Relaxed structures from a DFT study of these cases:
- an O vacancy with added S near the interface of amorphous Al2O3 on amorphous InGaZnO4
- an O vacancy near the interface of amorphous Al2O3 on amorphous InGaZnO4

They can include metastable forms and reference structures, such as a clean host or a free molecule. Learned potentials proposed many of the starting structures, and made any amorphous part.

A periodic cell (Al52Ga20In20O157SZn20, charge +2), relaxed in r2SCAN:
270
Lattice="11 0 0 0 11 0 0 0 25.6374" pbc="T T T"
O 7.57 9.484 0.206
O 0.276 9.812 0.211
O 9.66 5.949 0.301
In 2.776 3.912 0.552
O 5.835 7.222 0.635
Zn 3.502 0.496 0.713
Zn 6.541 10.9 0.803
O 5.825 3.194 1.117
Ga 5.814 5.327 1.11
In 3.742 7.569 1.077
O 1.538 7.71 1.102
In 9.326 9.091 1.27
O 3.958 5.427 1.357
Zn 10.996 2.848 1.52
In 0.426 6.024 1.515
O 0.156 0.914 1.632
O 9.163 3.571 1.571
O 3.359 9.749 1.612
O 3.031 2.148 1.678
Zn 1.477 9.604 1.834
O 5.504 0.34 2.291
O 1.068 4.245 2.342
Ga 5.884 2.115 2.561
O 9.686 7.403 2.679
O 8.827 10.471 2.708
O 6.53 5.561 2.881
O 4.434 7.711 3.128
Ga 10.426 0.272 3.18
Zn 8.47 5.945 3.289
Zn 8.917 2.943 3.448
Ga 2.954 2.006 3.501
O 0.458 9.67 3.509
In 4.346 9.888 3.522
O 7.347 1.917 3.623
O 1.136 6.618 3.624
O 4.711 2.676 3.913
Zn 5.091 4.721 4.037
Ga 10.834 7.908 4.043
Ga 1.423 4.755 4.108
O 2.936 0.313 4.153
O 9.382 4.565 4.34
Zn 2.989 7.067 4.283
O 10.143 1.585 4.379
In 6.109 7.412 4.414
O 6.172 9.482 4.449
In 7.622 10.972 4.458
O 1.802 2.922 4.555
O 3.274 5.161 4.618
O 7.973 6.899 5.129
Zn 1.669 10.135 5.052
O 3.028 8.773 5.154
O 6.255 4.176 5.549
Ga 5.67 2.419 5.616
Zn 0.127 2.72 5.7
O 10.762 8.038 5.819
O 8.968 10.166 5.845
O 0.848 4.833 5.94
O 6.675 0.986 6.069
In 8.334 4.926 6.075
O 5.102 6.788 6.158
In 2.769 3.973 6.447
O 4.105 2.265 6.622
Zn 0.328 6.44 6.833
In 8.782 8.229 6.754
O 0.995 10.663 6.787
In 3.938 8.254 6.999
O 9.697 2.534 7.134
In 9.954 0.399 7.201
Zn 2.744 0.842 7.15
O 1.461 2.455 7.252
Zn 5.66 5.381 7.441
O 4.207 10.345 7.382
O 9.451 6.234 7.457
O 1.85 7.544 7.628
O 7.013 8.777 7.801
In 6.374 10.815 7.784
O 7.415 4.425 7.87
Ga 0.916 9.139 7.87
O 4.006 4.471 8.046
O 10.18 8.926 8.479
O 8.343 0.355 8.551
In 8.024 2.547 8.6
Ga 4.354 2.682 8.599
O 6.015 1.871 8.673
In 0.215 3.066 8.835
O 3.303 1.122 9.136
Zn 8.514 5.532 9.101
O 4.218 8.272 9.112
O 10.852 0.984 9.308
O 5.938 6.082 9.326
Ga 3.873 10.158 9.31
O 1.958 9.69 9.36
Zn 2.265 7.543 9.623
O 9.435 3.838 9.684
In 6.327 8.139 9.688
O 5.669 10.386 9.924
Zn 1.576 0.487 9.996
O 1.662 3.919 10.019
Ga 9.991 7.963 10.104
O 8.316 7.12 10.236
O 4.497 3.386 10.421
Ga 4.693 5.254 10.38
O 0.468 6.941 10.382
In 9.304 0.222 10.542
Zn 5.976 1.35 10.598
O 7.89 1.771 10.724
O 3.184 6.35 10.803
Ga 2.822 3.002 11.209
O 9.748 9.369 11.318
O 2.059 1.391 11.586
In 1.194 5.354 11.627
In 9.125 3.075 11.752
O 3.418 9.341 11.776
Zn 7.475 6.391 11.997
Ga 4.23 7.481 11.986
O 5.927 8.426 11.997
O 5.403 5.896 12.054
O 5.139 1.213 12.291
O 10.96 3.681 12.287
Zn 5.047 10.3 12.348
O 10.053 1.02 12.475
O 8.079 4.676 12.469
O 2.777 4.182 12.59
Ga 0.859 1.249 12.939
Ga 9.804 8.93 13.13
O 8.312 7.769 13.275
Ga 2.291 9.124 13.26
Zn 4.322 4.845 13.442
O 0.547 8.288 13.399
O 3.221 7.37 13.491
O 0.556 5.64 13.644
Ga 5.938 2.019 13.692
O 7.807 2.211 13.757
Ga 6.697 8.453 13.818
O 1.499 10.757 13.811
O 5.857 3.819 14.03
Al 0.042 4.018 14.089
Al 7.704 4.103 14.093
O 6.272 10.213 14.059
O 0.771 2.392 14.331
Al 0.639 7.017 14.647
O 9.505 9.993 14.595
In 9.303 1.101 14.787
O 9.396 3.859 14.849
O 7.419 5.609 15.069
O 3.103 9.271 15.062
O 5.7 7.625 15.23
O 4.093 5.712 15.316
Al 3.618 7.537 15.301
O 5.321 1.46 15.381
O 10.203 7.289 15.614
Al 1.911 10.471 15.551
O 1.959 6.802 15.748
Al 6.183 10.944 15.669
O 3.036 3.398 15.756
Al 5.778 5.728 15.84
Al 1.367 2.518 16.045
O 0.659 4.268 15.989
Al 2.433 5.057 16.039
Al 8.646 6.521 16.011
Al 9.81 9.023 16.104
O 7.823 0.335 16.219
O 2.214 1.003 16.265
O 8.151 8.265 16.324
O 0.476 9.696 16.324
Al 4.569 2.784 16.371
O 10.485 1.896 16.49
Al 9.769 3.603 16.657
O 5.695 4.133 16.775
O 5.524 9.767 16.788
Al 6.489 8.226 16.927
O 8.036 2.866 17.219
O 8.915 5.199 17.196
O 3.934 7.689 17.263
O 6.602 6.404 17.39
Al 7.24 4.387 17.602
O 2.719 10.202 17.703
Al 7.869 1.208 17.753
O 2.488 5.215 17.816
Al 4.163 9.335 17.806
O 4.245 1.965 17.888
O 1.519 2.597 18.022
Al 0.99 9.613 18.028
Al 2.61 1.071 18.1
Al 2.697 6.888 18.282
O 10.138 9.113 18.445
O 10.317 3.55 18.454
O 1.348 7.978 18.541
O 6.439 0.583 18.606
Al 10.862 1.819 18.602
Al 1.146 4.314 18.633
O 9.291 0.87 18.736
O 6.734 8.519 18.702
O 0.83 0.225 18.797
O 0.119 5.768 18.919
Al 7.199 6.809 19.144
Al 9.447 5.055 19.197
Al 10.677 7.468 19.246
O 7.448 4.775 19.323
Al 5.066 1.548 19.418
O 8.934 6.85 19.37
O 4.54 9.39 19.592
Al 9.476 10.335 19.577
Al 6.36 10.019 19.711
O 3.321 0.913 19.867
O 3.465 6.748 19.884
O 1.879 4.258 20.33
O 0.451 1.946 20.427
O 5.94 2.854 20.375
O 5.955 6.431 20.372
O 7.974 10.235 20.42
Al 0.969 0.228 20.673
Al 6.136 4.657 20.745
Al 4.828 7.804 20.666
O 2.054 9.772 20.826
O 5.58 0.398 20.873
O 9.799 4.579 20.887
Al 3.73 10.489 20.91
Al 2.965 5.494 21.02
O 0.082 7.511 20.981
O 10.448 10.373 21.006
O 6.167 8.842 21.413
Al 1.296 3.022 21.475
O 4.374 4.573 21.618
Al 6.558 1.754 21.693
Al 0.085 5.74 21.71
Al 1.659 8.174 21.725
O 3.622 8.241 21.96
Al 7.559 9.675 22.017
O 1.831 6.316 22.093
O 8.228 2.286 22.203
Al 8.869 4.138 22.348
O 7.149 4.784 22.282
O 0.979 0.466 22.51
O 2.682 2.445 22.507
O 0.531 4.062 22.655
O 3.841 10.924 22.722
O 9.038 9.115 22.789
Al 10.621 10.219 22.788
Al 4.14 3.354 22.887
O 9.712 5.948 22.856
O 7.077 0.108 23.051
O 5.58 2.314 23.084
Al 2.443 0.84 23.302
Al 9.063 7.454 23.259
O 0.779 8.851 23.271
O 4.941 6.361 23.649
Al 4.187 7.896 23.568
Al 8.441 1.317 23.705
Al 6.515 5.724 23.654
Al 5.342 10.834 23.65
O 7.445 7.225 23.884
O 9.913 0.385 24.107
O 9.362 3.696 24.094
O 5.4 9.131 24.168
Al 0.15 3.934 24.35
O 4.138 3.449 24.663
O 2.951 8.112 24.759
O 2.113 0.485 24.965
Al 5.688 2.513 25.015
Al 1.232 8.445 24.985
O 7.512 1.998 25.084
Al 6.607 8.224 25.09
O 5.17 0.738 25.188
O 6.839 4.784 25.164
O 0.438 2.464 25.258
O 1.179 4.997 25.349
S 10.006 7.388 25.276
Al 0.351 0.659 25.422
Ga 8.3 3.671 25.623

A periodic cell (Al52Ga20In20O157SZn20, charge +3, net moment 1 μB), relaxed in r2SCAN:
270
Lattice="11 0 0 0 11 0 0 0 25.6374" pbc="T T T"
Ga 8.332 3.715 0.146
O 7.595 9.482 0.14
O 0.256 9.799 0.226
In 2.735 3.934 0.566
O 5.807 7.193 0.612
Zn 3.502 0.513 0.688
Zn 6.804 0.098 0.762
Ga 5.777 5.312 1.108
In 3.689 7.548 1.064
O 1.502 7.696 1.118
In 9.357 9.031 1.131
O 5.838 3.19 1.162
O 9.116 5.112 1.298
O 3.93 5.418 1.345
In 0.226 6.033 1.468
Zn 0.125 2.779 1.587
O 9.165 2.887 1.625
O 3.36 9.788 1.597
O 0.319 0.85 1.699
O 3.033 2.152 1.676
Zn 1.474 9.599 1.852
O 1.056 4.29 2.305
O 5.775 0.265 2.394
O 8.772 10.559 2.474
Ga 5.869 2.109 2.592
O 9.647 7.48 2.611
O 6.448 5.54 2.889
Ga 10.364 0.218 3.131
Zn 8.474 5.81 3.113
O 4.356 7.682 3.091
Ga 2.892 2.001 3.5
O 0.413 9.664 3.51
In 4.282 9.849 3.513
Zn 8.941 2.861 3.578
O 1.03 6.619 3.622
O 7.277 2.015 3.753
O 4.65 2.659 3.903
Zn 5.03 4.685 4.01
Ga 10.748 7.933 4.031
Ga 1.392 4.789 4.082
O 2.912 0.314 4.154
Zn 2.889 7.076 4.212
In 7.383 10.892 4.173
O 9.427 4.522 4.339
In 6.058 7.309 4.354
O 10.164 1.439 4.484
O 1.732 2.946 4.53
O 6.031 9.371 4.512
O 3.239 5.176 4.6
O 7.955 6.839 5.042
O 2.935 8.766 5.108
Zn 1.618 10.163 5.058
O 6.206 4.19 5.549
O 8.812 10.03 5.471
Ga 5.672 2.413 5.573
Zn 0.162 2.934 5.755
O 10.685 8.075 5.817
O 6.58 0.895 5.936
O 0.885 4.911 5.956
In 8.326 4.928 6.04
O 5.063 6.795 6.152
In 9.772 0.541 6.488
In 2.807 4.051 6.465
O 4.112 2.319 6.634
In 8.691 8.213 6.631
O 0.837 10.748 6.738
Zn 0.292 6.505 6.837
In 3.857 8.264 6.935
O 9.694 2.637 7.026
Zn 2.695 0.924 7.155
O 1.487 2.554 7.299
O 4.114 10.373 7.306
Zn 5.668 5.381 7.395
O 9.412 6.266 7.454
O 1.746 7.673 7.632
In 6.325 10.793 7.65
O 7.414 4.4 7.839
O 7.04 8.794 7.787
Ga 0.812 9.285 7.903
O 8.417 0.394 8.114
O 4.02 4.503 8.104
In 8.06 2.513 8.524
Ga 4.397 2.688 8.608
O 10.106 9.025 8.617
O 6.053 1.847 8.651
In 0.207 3.047 8.886
O 4.186 8.296 9.049
O 3.323 1.143 9.149
Zn 8.494 5.486 9.088
Ga 3.859 10.192 9.221
O 5.961 6.106 9.279
O 1.939 9.757 9.358
O 10.926 1.095 9.562
Zn 2.266 7.618 9.593
O 9.378 3.749 9.714
In 6.308 8.145 9.65
O 5.689 10.349 9.787
In 9.344 10.868 9.943
Zn 1.634 0.511 10.132
Ga 9.993 7.883 10.146
O 1.614 3.889 10.153
O 8.322 7.064 10.248
Ga 4.702 5.277 10.311
O 4.524 3.414 10.425
O 0.508 6.931 10.383
Zn 6.078 1.191 10.544
O 8.023 1.406 10.577
O 3.215 6.398 10.77
Ga 2.89 3.01 11.254
O 9.766 9.36 11.299
In 1.31 5.431 11.64
O 2.164 1.405 11.714
In 9.061 2.743 11.752
O 3.4 9.362 11.805
O 5.456 5.92 12.004
Zn 7.524 6.308 11.977
Ga 4.252 7.514 11.964
O 5.915 8.483 11.965
O 5.194 1.22 12.227
O 10.766 3.801 12.336
O 8.217 4.581 12.419
Zn 5.002 10.323 12.406
O 2.82 4.236 12.604
O 10.147 1.115 12.755
Ga 0.968 1.228 13.072
Ga 9.802 8.944 13.097
O 8.319 7.749 13.237
Ga 2.305 9.124 13.3
Zn 4.375 4.915 13.422
O 0.56 8.297 13.394
O 3.257 7.35 13.481
Ga 5.934 2.045 13.649
O 0.543 5.648 13.618
O 7.806 2.199 13.693
Ga 6.71 8.458 13.765
O 1.549 10.741 13.922
O 5.906 3.852 13.969
Al 7.757 4.087 14.066
O 6.269 10.213 14.05
Al 0.049 4.064 14.187
O 0.971 2.559 14.29
Al 0.657 7.025 14.637
O 9.497 9.959 14.584
In 9.317 1.08 14.776
O 9.405 3.825 14.884
O 7.468 5.604 15.039
O 3.155 9.252 15.079
O 5.745 7.629 15.215
O 5.33 1.482 15.345
O 4.136 5.72 15.328
Al 3.663 7.529 15.298
O 10.223 7.264 15.606
Al 6.19 10.959 15.647
O 1.989 6.802 15.722
Al 1.987 10.447 15.659
O 3.07 3.433 15.81
Al 5.829 5.735 15.82
O 0.668 4.313 16.03
Al 8.66 6.522 16.021
Al 1.413 2.56 16.055
Al 2.476 5.084 16.073
Al 9.842 9.003 16.06
O 7.829 0.36 16.199
O 2.238 1.037 16.284
O 8.194 8.266 16.35
Al 4.597 2.788 16.379
O 0.485 9.686 16.352
O 10.541 1.919 16.468
Al 9.768 3.586 16.687
O 5.736 4.131 16.747
O 5.545 9.781 16.778
Al 6.518 8.243 16.913
O 8.06 2.86 17.242
O 8.926 5.196 17.208
O 3.969 7.687 17.278
O 6.641 6.411 17.374
Al 7.252 4.38 17.607
O 2.729 10.197 17.65
Al 7.888 1.196 17.754
Al 4.188 9.342 17.804
O 4.283 1.97 17.896
O 2.505 5.24 17.853
O 1.54 2.635 18.049
Al 2.631 1.096 18.116
Al 0.991 9.613 18.06
Al 2.739 6.908 18.317
O 10.309 3.549 18.503
O 10.182 9.115 18.52
O 6.463 0.579 18.611
Al 10.892 1.823 18.606
Al 1.142 4.346 18.643
O 1.381 7.98 18.553
O 9.327 0.857 18.716
O 6.751 8.532 18.695
O 0.882 0.247 18.799
O 0.091 5.781 18.885
Al 7.203 6.828 19.145
Al 9.425 5.097 19.161
O 7.465 4.785 19.321
Al 10.705 7.478 19.267
Al 5.102 1.551 19.43
O 8.94 6.871 19.405
O 4.551 9.403 19.59
Al 9.483 10.342 19.601
Al 6.375 10.023 19.717
O 3.348 0.929 19.87
O 3.47 6.766 19.93
O 0.458 1.967 20.425
O 5.992 2.848 20.39
O 1.78 4.356 20.407
O 5.958 6.43 20.361
O 7.981 10.274 20.44
Al 0.987 0.246 20.68
Al 6.15 4.658 20.75
Al 4.847 7.817 20.68
O 2.078 9.803 20.828
O 5.592 0.403 20.884
O 9.757 4.63 20.92
Al 3.759 10.508 20.93
O 0.184 7.463 20.981
O 10.468 10.386 21.016
Al 2.992 5.513 21.071
O 6.193 8.839 21.398
Al 1.293 3.013 21.506
O 4.383 4.543 21.6
Al 6.568 1.753 21.732
Al 0.216 5.729 21.724
Al 1.71 8.21 21.749
O 3.646 8.295 21.967
Al 7.559 9.687 22.027
O 1.904 6.326 22.202
O 8.256 2.291 22.284
O 7.155 4.787 22.288
Al 8.841 4.102 22.43
O 0.977 0.524 22.504
O 2.682 2.474 22.525
O 0.46 4.038 22.666
O 9.682 5.964 22.71
O 3.861 10.965 22.745
O 9.039 9.11 22.774
Al 10.638 10.235 22.795
Al 4.15 3.366 22.916
O 7.064 0.113 23.071
O 5.607 2.356 23.113
O 0.831 8.912 23.245
Al 2.444 0.855 23.313
Al 9.039 7.465 23.284
O 4.923 6.35 23.59
Al 4.172 7.89 23.578
Al 6.491 5.702 23.669
Al 5.332 10.838 23.721
Al 8.426 1.267 23.765
O 7.436 7.195 23.915
O 9.915 0.36 24.124
O 9.337 3.838 24.198
O 5.383 9.122 24.174
Al 0.13 3.877 24.378
O 4.112 3.446 24.687
O 2.921 8.086 24.754
O 2.106 0.462 24.962
Al 5.718 2.585 25.041
Al 1.19 8.424 24.971
O 6.747 4.666 25.129
Al 6.589 8.225 25.106
O 5.201 0.771 25.24
O 7.538 1.957 25.155
S 10.145 7.235 25.161
O 0.407 2.416 25.274
O 1.098 4.968 25.361
Al 0.361 0.627 25.459

A periodic cell (Al52Ga20In20O157SZn20, charge +3, net moment 1 μB), relaxed in r2SCAN:
270
Lattice="11 0 0 0 11 0 0 0 25.6374" pbc="T T T"
O 0.327 9.586 0.059
Ga 8.525 3.841 0.199
S 10.072 8.43 0.237
O 7.311 9.504 0.275
In 2.716 3.989 0.478
Zn 3.527 0.541 0.688
Zn 6.97 0.319 0.766
O 6.101 7.25 0.867
O 1.703 7.661 0.942
Ga 5.855 5.253 1.148
O 9.214 5.43 1.066
In 3.865 7.553 1.051
O 5.832 3.205 1.194
O 4.018 5.448 1.228
In 0.219 6.167 1.228
O 0.221 0.825 1.502
O 3.338 9.776 1.545
O 2.957 2.197 1.602
Zn 0.04 2.846 1.555
O 9.102 2.775 1.599
Zn 1.464 9.487 1.851
In 7.752 8.698 2.087
O 1.03 4.386 2.158
O 5.684 0.345 2.372
O 8.498 10.689 2.48
Ga 5.777 2.151 2.635
Ga 10.216 0.175 2.886
Zn 8.535 5.569 2.93
O 6.454 5.458 2.964
O 9.069 7.482 3.066
O 4.296 7.663 3.125
Ga 2.765 2.02 3.42
O 0.271 9.641 3.387
In 4.315 9.864 3.425
Zn 8.856 2.782 3.517
O 0.846 6.721 3.466
O 6.385 9.139 3.743
O 7.106 2.13 3.929
O 4.496 2.698 3.88
Ga 1.288 4.852 3.941
O 2.844 0.302 4.005
Zn 4.928 4.667 4.029
Ga 10.544 7.964 4.037
Zn 2.743 7.143 4.165
O 10.062 1.329 4.336
O 9.355 4.456 4.329
In 7.34 10.996 4.257
O 1.572 2.98 4.412
In 5.993 7.179 4.429
O 3.119 5.232 4.494
Zn 1.54 10.191 4.933
O 2.914 8.835 5.055
Ga 5.52 2.367 5.537
O 7.705 6.789 5.469
O 6.032 4.157 5.632
O 8.668 10.031 5.56
Zn 0.004 3.054 5.654
O 6.077 0.635 5.795
O 0.81 4.987 5.821
O 10.624 8.13 5.831
In 8.289 4.86 6.073
O 4.874 6.813 6.162
In 9.75 0.574 6.408
In 2.693 4.082 6.374
O 3.933 2.312 6.58
O 0.796 10.762 6.665
O 9.475 2.684 6.819
Zn 0.253 6.528 6.812
In 8.64 8.2 6.751
In 3.715 8.286 6.96
Zn 2.55 0.939 7.137
O 1.309 2.62 7.214
O 3.986 10.371 7.337
Zn 5.581 5.383 7.376
O 9.459 6.221 7.51
O 1.68 7.696 7.626
In 6.221 10.822 7.696
O 7.353 4.427 7.884
O 6.981 8.859 7.88
Ga 0.732 9.305 7.854
O 8.337 0.45 8.035
O 3.891 4.506 8.035
O 5.964 1.874 8.545
In 8.008 2.536 8.498
Ga 4.284 2.711 8.531
O 10.027 9.029 8.584
In 0.195 3.085 8.897
O 3.192 1.196 9.108
Zn 8.492 5.483 9.092
O 4.096 8.328 9.085
O 5.854 6.128 9.243
Ga 3.748 10.22 9.244
O 1.824 9.775 9.344
O 10.83 1.1 9.454
Zn 2.202 7.642 9.617
O 9.366 3.731 9.687
In 6.215 8.147 9.677
O 5.556 10.43 9.833
In 9.248 10.867 9.87
Zn 1.512 0.531 10.11
Ga 9.951 7.88 10.133
O 1.619 3.87 10.157
O 8.282 7.058 10.238
Ga 4.667 5.268 10.32
O 4.511 3.397 10.367
O 0.468 6.926 10.382
Zn 5.976 1.304 10.505
O 7.947 1.427 10.531
O 3.176 6.391 10.772
Ga 2.897 2.969 11.246
O 9.743 9.386 11.253
In 1.313 5.411 11.629
O 2.131 1.374 11.682
In 9.038 2.714 11.74
O 3.38 9.354 11.789
O 5.896 8.485 11.938
O 5.447 5.915 11.987
Zn 7.527 6.295 11.977
Ga 4.232 7.509 11.951
O 5.149 1.254 12.226
O 10.761 3.763 12.321
Zn 5.007 10.339 12.332
O 8.222 4.566 12.405
O 2.849 4.211 12.58
O 10.15 1.107 12.734
Ga 0.969 1.197 13.07
Ga 9.808 8.955 13.054
O 8.319 7.767 13.194
Ga 2.31 9.113 13.298
Zn 4.388 4.905 13.426
O 0.563 8.277 13.357
O 3.267 7.333 13.476
Ga 5.932 2.044 13.648
O 0.548 5.614 13.594
O 7.805 2.179 13.659
Ga 6.715 8.464 13.747
O 1.546 10.717 13.929
O 5.926 3.853 13.98
O 6.273 10.219 14.02
Al 7.781 4.073 14.061
Al 0.063 4.027 14.176
O 1.004 2.533 14.278
O 9.528 9.967 14.546
Al 0.675 7 14.601
In 9.335 1.1 14.776
O 9.424 3.754 14.874
O 7.512 5.599 15.02
O 3.172 9.234 15.066
O 5.783 7.621 15.206
O 5.364 1.478 15.349
O 4.177 5.705 15.325
Al 3.691 7.513 15.289
O 10.243 7.247 15.569
Al 6.223 10.95 15.629
O 2.009 6.777 15.687
Al 2.007 10.422 15.665
O 3.109 3.411 15.801
Al 5.877 5.707 15.817
Al 1.446 2.531 16.049
O 0.693 4.287 16
Al 2.494 5.06 16.044
Al 8.69 6.504 16.039
Al 9.873 8.988 15.998
O 7.862 0.346 16.191
O 2.28 1.01 16.275
O 8.239 8.267 16.34
Al 4.641 2.784 16.389
O 0.501 9.66 16.359
O 10.583 1.899 16.47
Al 9.825 3.575 16.706
O 5.8 4.117 16.767
O 5.591 9.773 16.771
Al 6.567 8.235 16.905
O 8.988 5.167 17.186
O 4.007 7.678 17.246
O 8.118 2.826 17.253
O 6.718 6.396 17.363
Al 7.339 4.354 17.627
O 2.757 10.162 17.643
Al 7.946 1.164 17.759
O 2.528 5.224 17.81
Al 4.231 9.33 17.788
O 4.327 1.941 17.896
O 1.578 2.602 18.029
Al 2.667 1.065 18.108
Al 1.012 9.578 18.07
Al 2.788 6.879 18.283
O 10.358 3.533 18.54
O 6.529 0.558 18.639
Al 10.94 1.806 18.629
O 1.426 7.938 18.555
O 10.253 9.093 18.583
O 9.379 0.829 18.733
Al 1.247 4.298 18.687
O 6.81 8.508 18.691
O 0.936 0.225 18.806
O 0.213 5.713 19.08
Al 7.298 6.808 19.125
Al 9.523 5.044 19.328
O 9.024 6.833 19.344
Al 10.765 7.443 19.308
Al 5.141 1.524 19.429
O 7.561 4.726 19.354
O 4.618 9.38 19.569
Al 9.546 10.322 19.635
Al 6.454 9.99 19.742
O 3.59 6.712 19.85
O 3.392 0.888 19.868
O 2.098 4.176 20.312
O 6.057 6.395 20.338
O 0.537 1.95 20.446
O 6.005 2.829 20.423
O 8.054 10.226 20.486
Al 4.941 7.782 20.589
Al 1.065 0.227 20.681
Al 6.229 4.649 20.781
O 2.147 9.76 20.828
O 5.629 0.356 20.884
Al 3.828 10.472 20.927
Al 3.088 5.473 21.003
O 0.164 7.529 21.034
O 10.534 10.4 21.043
O 9.751 4.811 21.127
O 6.287 8.777 21.377
Al 1.434 3.01 21.476
Al 6.62 1.676 21.712
O 4.506 4.638 21.718
Al 1.772 8.158 21.692
Al 0.188 5.837 21.876
O 3.754 8.218 21.896
O 1.982 6.325 22.058
Al 7.665 9.588 22.08
O 8.302 2.228 22.222
O 7.237 4.779 22.33
Al 8.842 3.947 22.364
O 1.081 0.458 22.512
O 2.796 2.425 22.519
O 0.632 4.068 22.594
Al 10.727 10.223 22.804
O 3.926 10.905 22.761
Al 4.243 3.343 22.909
O 9.174 9.111 22.887
O 7.172 0.114 23.027
O 5.659 2.265 23.108
Al 2.533 0.829 23.315
O 0.924 8.821 23.264
O 10.404 6.206 23.424
Al 4.431 8.032 23.465
Al 5.439 10.956 23.717
Al 8.472 1.263 23.756
Al 6.831 5.728 23.767
Al 9.501 7.612 23.76
O 5.409 6.68 23.899
O 5.618 9.224 24.023
O 10.017 0.447 24.114
O 9.357 3.836 24.111
O 7.862 7.137 24.189
Al 0.147 4.197 24.257
O 4.207 3.522 24.661
O 3.249 8.191 24.703
Al 1.557 8.443 24.886
O 2.073 0.458 24.958
Al 6.607 8.134 25.024
O 7.563 1.912 25.143
Al 5.783 2.62 25.067
O 5.186 0.837 25.245
O 0.507 2.683 25.222
O 6.855 4.62 25.183
O 1.217 5.201 25.239
Al 0.367 0.891 25.329
